Relaxed structures from a DFT study of the aqueous equilibrium [In(H2O)6]³⁺ + CH5N ⇌ [In(CH5N)(H2O)5]³⁺ + H2O; ligand, in any protonation state: methylamine

They can include metastable forms and fragments. Learned potentials proposed many of the starting structures.

A dissolved species (1 C, 15 H, 1 In, 1 N and 5 O atoms, charge +3, singlet), relaxed in B3LYP-D4 in a continuum of water:
23
pbc="F F F"
In 0.023 0.438 0.034
C -0.427 -2.68 -0.422
N -0.755 -1.568 0.506
H -0.797 -2.435 -1.425
H -0.894 -3.611 -0.072
H 0.662 -2.808 -0.461
H -1.775 -1.474 0.581
H -0.433 -1.799 1.452
O 1.794 0.349 1.376
O -1.203 1.394 1.628
O 1.302 -0.149 -1.68
O 0.736 2.483 -0.442
O -1.608 0.825 -1.424
H 1.594 0.137 2.305
H 2.485 -0.281 1.101
H -1.39 0.843 2.408
H -0.845 2.233 1.969
H 1.773 -0.996 -1.592
H 1.976 0.512 -1.918
H 1.28 2.901 0.249
H 0.037 3.124 -0.662
H -1.314 1.021 -2.331
H -2.224 1.539 -1.179

A dissolved species (1 C, 17 H, 1 In, 1 N and 6 O atoms, charge +3, singlet), relaxed in B3LYP-D4 in a continuum of water:
26
pbc="F F F"
In 0.411 0.099 -0.093
C -2.672 -0.305 0.495
N -1.36 -0.194 1.179
H -3.473 -0.45 1.232
H -2.649 -1.159 -0.194
H -2.859 0.613 -0.076
H -1.19 -1.035 1.742
H -1.382 0.584 1.847
O -0.382 2.192 -0.649
O 0.431 -2.122 -0.708
O 1.444 1.668 1.241
O 2.21 0.312 -1.334
O 1.616 -1.136 1.49
O -0.59 0.008 -2.192
H -1.004 2.162 -1.395
H -0.83 2.684 0.059
H 0.548 -2.72 0.049
H -0.354 -2.439 -1.185
H 1.633 2.513 0.799
H 2.282 1.391 1.648
H 2.945 0.771 -0.89
H 2.575 -0.527 -1.669
H 1.587 -0.788 2.397
H 2.56 -1.235 1.279
H -0.047 -0.441 -2.862
H -1.45 -0.447 -2.209

A dissolved species (1 C, 15 H, 1 In, 1 N and 5 O atoms, charge +3, singlet), relaxed in B3LYP-D4 in a continuum of water:
23
pbc="F F F"
In -0.089 -0.131 -0.361
C 0.31 0.448 2.741
N 0.606 -0.551 1.684
H -0.778 0.556 2.842
H 0.736 0.12 3.699
H 0.744 1.415 2.457
H 1.621 -0.697 1.623
H 0.216 -1.462 1.95
O -1.665 1.338 0.165
O -0.757 0.242 -2.447
O 1.293 -1.64 -1.236
O -1.672 -1.689 -0.291
O 1.383 1.511 -0.651
H -1.948 1.902 -0.577
H -1.468 1.941 0.903
H -0.088 0.644 -3.028
H -1.091 -0.542 -2.919
H 1.483 -1.513 -2.182
H 2.157 -1.737 -0.796
H -2.569 -1.376 -0.504
H -1.514 -2.465 -0.857
H 2.087 1.319 -1.297
H 1.002 2.367 -0.916

A dissolved species (1 C, 15 H, 1 In, 1 N and 5 O atoms, charge +3, singlet), relaxed in B3LYP-D4 in a continuum of water:
23
pbc="F F F"
In 0.269 -0.218 0.194
C -1.493 1.885 -1.419
N -0.847 1.656 -0.102
H -2.029 2.845 -1.414
H -2.2 1.071 -1.623
H -0.723 1.899 -2.201
H -0.196 2.423 0.1
H -1.555 1.698 0.64
O 1.427 -2.074 0.557
O 0.356 -0.848 -1.93
O 0.453 0.149 2.382
O -1.586 -1.426 0.451
O 2.23 0.781 -0.109
H 0.578 -0.654 2.919
H 0.591 -1.784 -2.06
H 2.288 -1.933 0.989
H -1.782 -1.69 1.367
H 2.775 0.886 0.691
H -0.442 -0.692 -2.466
H 2.807 0.371 -0.778
H -1.617 -2.243 -0.078
H 0.965 -2.748 1.087
H -0.271 0.645 2.802

A dissolved species (1 C, 15 H, 1 In, 1 N and 5 O atoms, charge +3, singlet), relaxed in B3LYP-D4 in a continuum of water:
23
pbc="F F F"
In 0.049 0.437 0.051
C -0.533 -2.646 -0.482
N -0.689 -1.581 0.541
H -1.033 -2.334 -1.407
H -0.979 -3.583 -0.119
H 0.534 -2.801 -0.682
H -1.682 -1.475 0.779
H -0.23 -1.867 1.413
O 1.789 0.409 1.438
O -1.226 1.381 1.613
O 1.343 -0.16 -1.649
O 0.736 2.484 -0.446
O -1.581 0.761 -1.423
H 1.605 0.036 2.319
H 2.572 -0.064 1.104
H -1.42 0.831 2.394
H -0.89 2.227 1.957
H 1.826 -0.999 -1.545
H 2.007 0.506 -1.9
H 1.273 2.912 0.244
H 0.031 3.116 -0.674
H -1.288 0.947 -2.333
H -2.216 1.463 -1.194

A dissolved species (1 C, 15 H, 1 In, 1 N and 5 O atoms, charge +3, singlet), relaxed in B3LYP-D4 in a continuum of water:
23
pbc="F F F"
In 0.066 0.431 0.052
C -0.587 -2.626 -0.523
N -0.643 -1.596 0.545
H -1.166 -2.281 -1.389
H -1.005 -3.573 -0.154
H 0.457 -2.779 -0.824
H -1.61 -1.494 0.876
H -0.109 -1.913 1.362
O 1.809 0.43 1.435
O -1.24 1.38 1.584
O 1.39 -0.174 -1.622
O 0.73 2.481 -0.459
O -1.545 0.717 -1.451
H 1.58 0.425 2.381
H 2.431 -0.308 1.305
H -1.439 0.837 2.368
H -0.917 2.234 1.923
H 1.872 -1.012 -1.501
H 2.059 0.492 -1.862
H 1.281 2.91 0.22
H 0.018 3.112 -0.67
H -1.239 0.899 -2.357
H -2.192 1.412 -1.238

A dissolved species with 12 outer waters (1 C, 39 H, 1 In, 1 N and 17 O atoms, charge +3, singlet), relaxed in B3LYP-D4 in a continuum of water:
59
pbc="F F F"
In 0.313 -1.019 -0.782
C -0.043 -4.111 -1.533
N -0.737 -2.991 -0.858
H 0.124 -3.852 -2.585
H -0.643 -5.031 -1.475
H 0.928 -4.28 -1.05
H -1.65 -2.833 -1.296
H -0.943 -3.248 0.113
O 1.561 -1.819 0.862
O -1.419 -0.326 0.416
O 1.969 -1.577 -2.133
O 1.263 0.954 -0.408
O -0.725 -0.416 -2.627
H 1.369 -1.461 1.773
H 2.522 -1.692 0.665
H -1.57 -0.789 1.29
H -1.414 0.657 0.626
H 2.79 -1.72 -1.603
H 2.192 -0.823 -2.763
H 1.266 1.178 0.57
H 0.797 1.726 -0.829
H -0.422 0.438 -3.046
H -1.702 -0.339 -2.454
O -0.142 3.124 -1.23
H -0.738 2.974 -0.456
H 0.326 3.954 -1.05
O -1.361 2.245 1.034
H -2.123 2.49 1.609
H -0.566 2.2 1.611
O -3.418 0.355 4.104
H -3.523 1.193 3.595
H -4.321 0.041 4.265
O 2.637 0.498 -3.635
H 1.836 1.067 -3.672
H 3.208 0.899 -2.947
O 3.991 -1.485 -0.287
H 4.835 -1.946 -0.168
H 4.203 -0.549 -0.52
O 1.079 1.621 2.158
H 1.764 2.168 2.569
H 1.033 0.782 2.682
O 0.201 1.867 -3.626
H 0.014 2.461 -2.862
H -0.217 2.27 -4.402
O 0.806 -0.846 3.227
H -0.157 -1.088 3.225
H 1.179 -1.178 4.058
O -1.805 -1.371 2.831
H -2.445 -0.776 3.312
H -2.147 -2.274 2.92
O 3.93 1.101 -1.189
H 4.399 1.88 -0.854
H 3.01 1.169 -0.844
O -3.553 2.727 2.641
H -4.371 2.834 2.129
H -3.51 3.514 3.208
O -3.247 -0.462 -1.709
H -3.806 0.327 -1.777
H -2.83 -0.41 -0.822

A dissolved species with 12 outer waters (1 C, 41 H, 1 In, 1 N and 18 O atoms, charge +3, singlet), relaxed in B3LYP-D4 in a continuum of water:
62
pbc="F F F"
In -1.229 -0.56 0.487
C -4.139 -1.785 0.721
N -2.999 -1.334 1.554
H -4.965 -2.133 1.358
H -3.809 -2.605 0.072
H -4.484 -0.952 0.097
H -2.686 -2.102 2.156
H -3.306 -0.59 2.188
O -2.46 1.285 -0.028
O -0.925 -2.764 -0.242
O -0.86 0.964 2.138
O 0.633 0.039 -0.455
O 0.18 -1.667 2.091
O -1.95 -0.808 -1.7
H -2.741 1.49 -0.96
H -2.122 2.139 0.339
H -0.956 -3.412 0.504
H -0.026 -2.822 -0.642
H -0.857 1.922 1.894
H -0.187 0.814 2.84
H 1.352 0.346 0.175
H 1.02 -0.743 -0.936
H 0.383 -1.146 2.901
H 1.072 -1.863 1.709
H -1.534 -0.227 -2.387
H -1.773 -1.723 -1.971
O 1.564 -2.336 -1.272
H 2.189 -2.374 -0.509
H 2.044 -2.647 -2.054
O -1.24 3.421 1.13
H -1.731 4.121 1.585
H -0.653 3.867 0.459
O 0.827 0.105 4.096
H 1.769 0.324 4.169
H 0.486 0.099 5.005
O 2.746 -1.94 1.12
H 3.429 -2.383 1.645
H 2.96 -0.979 1.133
O -0.952 0.899 -3.584
H -0.796 0.611 -4.496
H -0.145 1.387 -3.297
O 1.003 2.196 -2.149
H 1.986 2.175 -2.114
H 0.758 1.485 -1.516
O 3.679 1.821 -1.446
H 3.979 0.965 -1.844
H 4.418 2.44 -1.553
O 0.296 4.47 -0.799
H 0.582 3.673 -1.313
H 1.117 4.873 -0.477
O -1.095 -4.114 2.124
H -0.539 -4.879 2.333
H -0.573 -3.327 2.396
O -3.166 2.121 -2.493
H -2.442 1.744 -3.043
H -3.982 1.736 -2.849
O 2.743 0.817 0.909
H 2.665 1.45 1.639
H 3.184 1.294 0.161
O 4.311 -0.646 -2.431
H 3.526 -0.982 -2.893
H 4.418 -1.246 -1.676

A dissolved species (12 H, 1 In and 6 O atoms, charge +3, singlet), relaxed in B3LYP-D4 in a continuum of water:
19
pbc="F F F"
In 0.077 0.069 0.008
O 2.235 -0.273 -0.146
O -0.162 -1.711 1.274
O 0.467 1.235 1.824
O -2.073 0.497 0.105
O 0.346 1.931 -1.12
O -0.176 -1.097 -1.836
H 2.722 -0.253 0.698
H 2.499 -1.095 -0.597
H 0.476 -2.43 1.116
H -1.046 -2.118 1.251
H 0.067 0.891 2.643
H 0.229 2.178 1.776
H -2.653 -0.188 -0.275
H -2.424 0.691 0.993
H 1.106 1.944 -1.73
H -0.427 2.216 -1.638
H -0.525 -0.598 -2.598
H -0.738 -1.888 -1.748

A dissolved species (14 H, 1 In and 7 O atoms, charge +3, singlet), relaxed in B3LYP-D4 in a continuum of water:
22
pbc="F F F"
In 0.093 0.064 -0.082
O 0.205 -2.15 -0.066
O 1.344 1.035 1.547
O -0.536 2.185 -0.205
O -1.166 -0.209 1.792
O 2.29 -0.201 -0.65
O 0.246 0.259 -2.321
O -1.999 -0.362 -0.927
H -0.332 -2.574 0.628
H 1.101 -2.52 0.02
H 0.832 1.574 2.175
H 1.855 0.412 2.093
H -0.822 2.579 0.638
H -1.249 2.364 -0.843
H -0.662 -0.452 2.588
H -1.872 -0.874 1.709
H 2.897 -0.452 0.068
H 2.446 -0.844 -1.363
H -0.602 0.489 -2.737
H 0.896 0.903 -2.649
H -2.727 0.077 -0.453
H -2.237 -1.304 -0.962

A dissolved species (16 H, 1 In and 8 O atoms, charge +3, singlet), relaxed in B3LYP-D4 in a continuum of water:
25
pbc="F F F"
In -0.046 0.029 -0.07
O 0.487 -2.245 -0.346
O -1.716 1.501 -0.524
O -0.015 -0.428 -2.299
O -2.052 -1.143 -0.33
O 2.126 -0.216 0.57
O 0.174 1.845 1.409
O -0.546 -0.762 2.005
O 1.114 1.725 -1.181
H 0.752 -2.689 0.477
H 1.216 -2.403 -0.969
H -2.3 1.217 -1.247
H -1.409 2.393 -0.763
H -0.235 0.335 -2.86
H -0.616 -1.141 -2.574
H -1.897 -2.103 -0.32
H -2.72 -0.976 0.355
H 2.265 -0.881 1.266
H 2.563 0.595 0.881
H 0.815 1.689 2.123
H -0.654 2.087 1.856
H 0.143 -0.602 2.672
H -0.75 -1.711 2.051
H 1.363 2.434 -0.564
H 1.937 1.451 -1.619

A dissolved species (12 H, 1 In and 6 O atoms, charge +3, singlet), relaxed in B3LYP-D4 in a continuum of water:
19
pbc="F F F"
In -0.029 0.098 -0.017
O -0.747 -0.809 1.848
O 0.298 1.972 1.069
O 0.67 1.119 -1.831
O 2.038 -0.542 0.358
O -2.04 0.814 -0.523
O -0.457 -1.729 -1.156
H 2.428 -0.238 1.198
H -1.663 -1.14 1.822
H -2.695 0.119 -0.717
H 0.062 -1.835 -1.974
H 1.47 0.746 -2.243
H 0.485 1.875 2.021
H -0.358 -2.562 -0.661
H 2.184 -1.504 0.322
H 0.01 1.208 -2.543
H -0.201 -1.541 2.187
H 1 2.544 0.709
H -2.455 1.405 0.131

A dissolved species with 12 outer waters (38 H, 1 In and 19 O atoms, charge +3, singlet), relaxed in B3LYP-D4 in a continuum of water:
58
pbc="F F F"
In 0.402 1.128 -0.448
O 0.886 -0.999 -1.058
O 1.692 2.406 1.058
O -0.663 3.078 -0.233
O 0.232 0.142 1.524
O 2.457 1.427 -1.31
O -0.023 1.696 -2.608
O -1.667 0.247 -0.633
H 0.124 -1.619 -0.924
H 1.629 -1.371 -0.505
H 1.211 2.498 1.912
H 2.5 1.883 1.256
H -1.259 3.156 0.569
H -1.228 3.244 -1.005
H 0.038 0.752 2.276
H -0.323 -0.682 1.615
H 3.152 1.074 -0.701
H 2.59 1.065 -2.217
H -0.749 1.135 -2.981
H 0.748 1.531 -3.203
H -2.417 0.549 -0.057
H -1.99 0.086 -1.545
O -1.036 -2.179 1.826
H -1.15 -2.502 0.904
H -0.247 -2.647 2.181
O 2.192 0.791 -3.931
H 2.657 1.09 -4.727
H 1.784 -0.082 -4.138
O 3.806 0.6 0.862
H 4.754 0.619 1.059
H 3.532 -0.349 0.884
O -1.801 -0.219 -3.355
H -2.428 -0.153 -4.091
H -1.068 -0.805 -3.658
O 0.647 -1.458 -3.807
H 0.836 -2.364 -4.097
H 0.857 -1.432 -2.847
O -3.569 0.94 1.141
H -3.512 0.226 1.835
H -4.497 0.977 0.861
O -0.052 2.224 3.199
H -0.9 2.641 2.914
H -0.004 2.298 4.163
O -3.172 -0.953 3.006
H -3.896 -1.58 3.155
H -2.431 -1.49 2.636
O 2.791 -1.933 0.584
H 2.35 -2.393 1.339
H 3.42 -2.573 0.217
O -2.237 3.145 1.897
H -2.854 2.394 1.689
H -2.787 3.924 2.07
O -1.148 -2.811 -0.858
H -0.935 -3.699 -1.186
H -1.921 -2.522 -1.369
O 1.428 -3.172 2.646
H 1.559 -4.133 2.687
H 1.687 -2.847 3.524

A dissolved species with 12 outer waters (36 H, 1 In and 18 O atoms, charge +3, singlet), relaxed in B3LYP-D4 in a continuum of water:
55
pbc="F F F"
In -0.511 0.312 -0.609
O -0.163 0.191 1.556
O 0.348 2.348 -0.591
O -0.8 0.591 -2.782
O 1.485 -0.517 -1.103
O -2.518 1.084 -0.207
O -1.372 -1.692 -0.822
H 2.155 0.222 -1.096
H -0.731 -0.495 2.014
H -3.056 0.453 0.366
H -1.26 -2.002 -1.758
H -0.901 -0.295 -3.215
H 0.271 2.741 0.317
H -0.974 -2.385 -0.223
H 1.798 -1.203 -0.443
H -1.655 1.08 -2.95
H 0.778 0.03 1.853
H 1.321 2.289 -0.78
H -2.556 1.985 0.242
O 2.214 -2.296 0.734
H 3.032 -2.8 0.606
H 2.389 -1.647 1.462
O 4.062 1.71 1.523
H 4.999 1.463 1.591
H 3.995 2.567 1.976
O -0.913 -2.032 -3.455
H 0.055 -2.203 -3.587
H -1.39 -2.508 -4.151
O 1.776 -2.048 -3.463
H 2.245 -2.862 -3.225
H 1.768 -1.507 -2.643
O -3.141 1.873 -2.839
H -3.228 1.608 -1.899
H -3.862 1.419 -3.302
O -3.842 -0.571 1.357
H -3.136 -1.084 1.817
H -4.36 -1.228 0.868
O -2.598 3.468 0.921
H -1.769 3.449 1.452
H -3.318 3.556 1.565
O -0.271 -3.376 0.922
H -0.308 -4.338 0.811
H 0.686 -3.12 0.903
O -0.133 2.99 1.989
H -0.153 2.033 2.194
H 0.437 3.408 2.652
O -1.667 -1.742 2.577
H -1.209 -2.486 2.115
H -1.642 -1.944 3.524
O 2.948 1.717 -0.975
H 3.544 2.037 -1.669
H 3.444 1.77 -0.122
O 2.327 -0.212 2.435
H 2.974 0.487 2.168
H 2.39 -0.288 3.399

A dissolved species with 12 outer waters (40 H, 1 In and 20 O atoms, charge +3, singlet), relaxed in B3LYP-D4 in a continuum of water:
61
pbc="F F F"
In -0.093 -0.28 0.31
O 0.861 -2.295 0.175
O -1.509 1.373 -0.286
O -0.495 -0.735 -1.851
O -2.086 -1.375 0.513
O 3.698 -0.608 1.664
O 0.417 1.673 1.656
O -0.129 -0.994 2.431
O 1.917 0.421 -0.33
H 1.389 -2.572 0.964
H 1.446 -2.454 -0.611
H -2.289 0.995 -0.771
H -1.075 2.037 -0.893
H -0.149 -0.11 -2.535
H -0.386 -1.656 -2.208
H -1.993 -2.332 0.378
H -2.745 -1.053 -0.156
H 3.392 -1.529 1.807
H 3.154 -0.284 0.915
H 0.991 1.396 2.412
H -0.42 2.014 2.047
H 0.628 -0.624 2.947
H -0.953 -0.66 2.896
H 2.025 1.406 -0.314
H 2.227 0.132 -1.235
O 1.846 3.122 -0.115
H 1.345 2.893 0.702
H 2.56 3.723 0.145
O -0.167 -3.173 -2.952
H 0.783 -3.245 -2.7
H -0.612 -3.887 -2.471
O -2.275 -0.009 3.663
H -3.082 -0.516 3.482
H -2.393 0.847 3.187
O 2.372 -2.77 -2.022
H 3.183 -3.298 -1.985
H 2.621 -1.889 -2.391
O 0.483 1.077 -3.625
H 0.097 1.167 -4.509
H 0.252 1.899 -3.126
O 2.729 -0.185 -2.801
H 2.01 0.301 -3.275
H 3.566 0.225 -3.066
O -3.613 -0.006 -1.228
H -4.522 0.292 -0.962
H -3.671 -0.273 -2.158
O -0.183 3.067 -1.895
H -0.586 3.914 -2.141
H 0.598 3.281 -1.328
O -2.192 2.317 2.218
H -2.217 2.135 1.254
H -2.609 3.182 2.351
O -6.087 0.815 -0.47
H -6.391 0.385 0.345
H -6.128 1.765 -0.274
O 1.97 0.405 3.472
H 2.295 0.582 4.367
H 2.738 0.084 2.93
O 2.476 -3.078 2.224
H 2.882 -3.952 2.111
H 2.098 -3.083 3.118

A dissolved species with 12 outer waters (1 C, 29 H, 1 N and 12 O atoms, singlet), relaxed in B3LYP-D4 in a continuum of water:
43
pbc="F F F"
C 1.854 -2.834 2.519
N 1.06 -1.794 3.186
H 1.189 -3.648 2.191
H 2.642 -3.268 3.159
H 2.331 -2.41 1.623
H 1.664 -1.035 3.508
H 0.609 -2.171 4.023
O 2.808 0.611 1.163
H 3.628 0.921 0.753
H 2.268 0.25 0.418
O 0.71 4.128 -0.376
H 0.059 4.814 -0.166
H 0.898 3.675 0.49
O 0.402 -1.661 -3.002
H 0.481 -0.831 -3.526
H -0.551 -1.705 -2.761
O -2.257 -1.605 -2.123
H -2.293 -2.106 -1.263
H -2.94 -2.001 -2.685
O -0.165 1.991 -1.836
H 0.068 2.812 -1.335
H -1.102 1.761 -1.625
O -2.183 -2.804 0.3
H -3.04 -2.805 0.753
H -1.645 -2.098 0.757
O 1.178 2.753 1.924
H 0.286 2.347 2.046
H 1.769 2.003 1.679
O -1.355 1.637 2.156
H -1.893 2.035 1.454
H -1.165 0.712 1.843
O -0.666 -0.848 1.345
H -0.042 -1.19 2.075
H -0.071 -0.639 0.582
O 1.019 -0.198 -0.721
H 0.634 0.637 -1.091
H 0.933 -0.841 -1.464
O 0.674 0.857 -4.186
H 0.059 1.087 -4.899
H 0.362 1.368 -3.401
O -2.698 1.024 -1.388
H -2.938 0.994 -0.45
H -2.58 0.078 -1.649

A dissolved species (1 C, 15 H, 1 In, 1 N and 5 O atoms, charge +3, singlet), relaxed in B3LYP-D4 in a continuum of water:
23
pbc="F F F"
In -0.125 -0.13 0.385
C 0.236 1.158 -2.501
N -0.736 1.022 -1.387
H 0.467 0.163 -2.902
H -0.189 1.785 -3.298
H 1.157 1.618 -2.123
H -1.001 1.955 -1.048
H -1.606 0.603 -1.736
O 1.418 -1.381 -0.619
O 0.414 -1.209 2.244
O -1.581 0.91 1.7
O -1.563 -1.778 -0.026
O 1.414 1.382 0.937
H 1.939 -0.951 -1.32
H 2.063 -1.783 -0.011
H 0.335 -2.178 2.193
H 1.309 -1.026 2.582
H -2.42 1.178 1.286
H -1.819 0.423 2.509
H -2.198 -1.971 0.686
H -1.154 -2.63 -0.263
H 1.307 1.779 1.819
H 2.332 1.06 0.896

A dissolved species (1 C, 17 H, 1 In, 1 N and 6 O atoms, charge +3, singlet), relaxed in B3LYP-D4 in a continuum of water:
26
pbc="F F F"
In 0.149 -0.41 -0.002
C -0.838 2.582 0.316
N -1.33 1.183 0.332
H -0.083 2.708 1.102
H -0.381 2.793 -0.66
H -1.67 3.278 0.49
H -1.785 0.987 1.231
H -2.061 1.064 -0.377
O -0.521 -1.836 1.669
O 1.17 0.217 1.976
O 2.009 0.905 -0.473
O 0.101 -0.072 -2.282
O 1.609 -1.994 -0.432
O -1.603 -1.651 -0.923
H -0.857 -2.702 1.381
H 1.761 0.979 1.857
H 1.383 -2.865 -0.06
H -2.334 -1.855 -0.315
H 2.622 0.5 -1.11
H -0.79 -0.147 -2.665
H 0.46 0.774 -2.598
H -1.328 -2.506 -1.297
H 0.579 0.447 2.713
H 1.804 1.785 -0.832
H 1.778 -2.137 -1.381
H 0.157 -2.026 2.34

A dissolved species (1 C, 15 H, 1 In, 1 N and 5 O atoms, charge +3, singlet), relaxed in B3LYP-D4 in a continuum of water:
23
pbc="F F F"
In 0.109 -0.169 -0.379
C -0.072 1.443 2.365
N 0.896 0.913 1.371
H -0.731 2.17 1.874
H -0.675 0.616 2.759
H 0.466 1.932 3.189
H 1.551 0.274 1.836
H 1.474 1.68 1.01
O -0.271 -2.013 0.808
O -2.004 0.488 -0.205
O -0.561 -1.293 -2.171
O 2.124 -0.901 -0.968
O 0.439 1.562 -1.738
H -1.21 -2.216 0.963
H 0.124 -2.827 0.447
H -2.64 -0.121 -0.622
H -2.343 0.662 0.691
H -0.973 -0.744 -2.862
H -1.191 -2.013 -1.987
H 2.116 -1.686 -1.544
H 2.734 -1.106 -0.237
H -0.375 1.96 -2.095
H 1.015 1.39 -2.505

A dissolved species (1 C, 15 H, 1 In, 1 N and 5 O atoms, charge +3, singlet), relaxed in B3LYP-D4 in a continuum of water:
23
pbc="F F F"
In -0.332 -0.178 0.133
C 2.173 1.682 -0.488
N 1.578 0.826 0.569
H 1.485 2.506 -0.716
H 2.332 1.083 -1.393
H 3.133 2.092 -0.144
H 2.242 0.088 0.829
H 1.438 1.378 1.423
O 0.608 -1.53 -1.365
O -1 1.19 -1.48
O -2.227 -1.254 -0.274
O -1.502 1.087 1.532
O -0.039 -1.635 1.795
H 0.675 -2.461 -1.088
H 0.18 -1.539 -2.239
H -1.73 0.84 -2.021
H -0.319 1.492 -2.107
H -2.115 -2.158 -0.618
H -2.838 -1.325 0.482
H -1.821 0.632 2.331
H -2.276 1.536 1.148
H 0.881 -1.883 1.998
H -0.527 -2.47 1.69

A dissolved species with 12 outer waters (1 C, 39 H, 1 In, 1 N and 17 O atoms, charge +3, singlet), relaxed in B3LYP-D4 in a continuum of water:
59
pbc="F F F"
In 0.91 -0.279 0.773
C 0.789 1.153 3.626
N 1.443 0.033 2.91
H 0.994 2.096 3.104
H -0.294 0.986 3.646
H 1.163 1.221 4.658
H 1.238 -0.854 3.396
H 2.461 0.147 2.946
O 0.54 -2.469 1.034
O -1.206 0.044 1.219
O 0.617 -0.481 -1.393
O 3.047 -0.808 0.347
O 1.417 1.829 0.314
H -0.281 -2.767 0.541
H 1.292 -2.96 0.614
H -1.838 -0.269 0.516
H -1.471 0.981 1.441
H -0.141 0.034 -1.78
H 0.579 -1.408 -1.765
H 3.088 -1.704 -0.073
H 3.413 -0.151 -0.294
H 0.662 2.332 -0.114
H 2.181 1.842 -0.311
O 3.652 1.35 -1.215
H 3.556 1.273 -2.178
H 4.475 1.846 -1.077
O 0.158 -3.565 -4.916
H 0.278 -2.796 -5.496
H 0.775 -4.229 -5.261
O -1.435 1.009 -2.273
H -1.518 1.255 -3.206
H -1.245 1.844 -1.768
O 2.583 -3.33 -0.528
H 1.965 -3.35 -1.301
H 3.104 -4.146 -0.554
O -4.667 2.783 1.939
H -5.085 3.044 1.103
H -5.102 1.949 2.179
O -0.728 3.036 -0.657
H -1.259 3.004 0.175
H -0.656 3.985 -0.921
O -1.973 2.549 1.717
H -2.956 2.638 1.814
H -1.584 2.957 2.506
O -0.518 5.671 -1.388
H 0.338 6.059 -1.144
H -0.583 5.812 -2.346
O -1.544 -3.178 -0.464
H -2.101 -2.375 -0.61
H -2.147 -3.888 -0.195
O -2.801 -0.772 -0.77
H -3.756 -0.628 -0.698
H -2.464 -0.128 -1.442
O 0.541 -2.996 -2.262
H -0.272 -3.264 -1.78
H 0.4 -3.202 -3.218
O 0.448 -2.659 3.84
H 1.06 -3.332 4.174
H 0.454 -2.772 2.866

A dissolved species with 12 outer waters (1 C, 41 H, 1 In, 1 N and 18 O atoms, charge +3, singlet), relaxed in B3LYP-D4 in a continuum of water:
62
pbc="F F F"
In -0.496 0.788 -0.777
C -2.47 3.27 -0.461
N -2.447 1.792 -0.476
H -1.828 3.636 0.349
H -2.091 3.654 -1.417
H -3.495 3.639 -0.306
H -2.826 1.418 0.408
H -3.069 1.448 -1.213
O -0.725 -0.818 0.764
O -0.006 1.814 1.228
O 0.886 2.51 -1.222
O -0.812 1.303 -3.034
O 1.22 -0.528 -1.285
O -1.909 -0.838 -1.779
H -0.904 -1.743 0.483
H 0.918 2.132 1.348
H 0.881 -1.433 -1.536
H -2.574 -1.176 -1.126
H 1.605 2.657 -0.556
H -1.186 0.542 -3.504
H 0.004 1.575 -3.521
H -1.355 -1.614 -2.013
H -0.321 1.425 2.08
H 1.291 2.515 -2.123
H 1.873 -0.265 -1.987
H -0.113 -0.897 1.534
O 3.114 0.027 -3.148
H 3.984 0.192 -2.749
H 3.253 -0.706 -3.77
O 2.513 2.786 0.904
H 3.288 2.175 1.037
H 2.788 3.659 1.221
O 4.471 0.981 1.275
H 3.943 0.155 1.148
H 5.138 0.969 0.571
O 2.801 -1.17 0.972
H 2.247 -0.961 0.186
H 3.245 -2.005 0.756
O 1.615 2.187 -3.811
H 2.279 1.46 -3.759
H 1.922 2.817 -4.48
O -1.416 -3.472 0.349
H -1.139 -3.712 1.261
H -2.323 -3.102 0.401
O 0.01 -2.84 -1.875
H -0.409 -3.263 -1.087
H 0.291 -3.551 -2.47
O -0.954 0.629 3.491
H -0.297 -0.104 3.508
H -0.892 1.077 4.348
O -3.603 -1.722 0.192
H -3.552 -1.019 0.885
H -4.546 -1.86 0.021
O -3.328 0.357 2.008
H -4.079 0.613 2.563
H -2.538 0.4 2.594
O 0.85 -1.38 2.932
H 1.645 -1.367 2.35
H 0.543 -2.313 2.963
O -0.305 -3.94 2.869
H -0.905 -4.096 3.617
H 0.295 -4.704 2.871
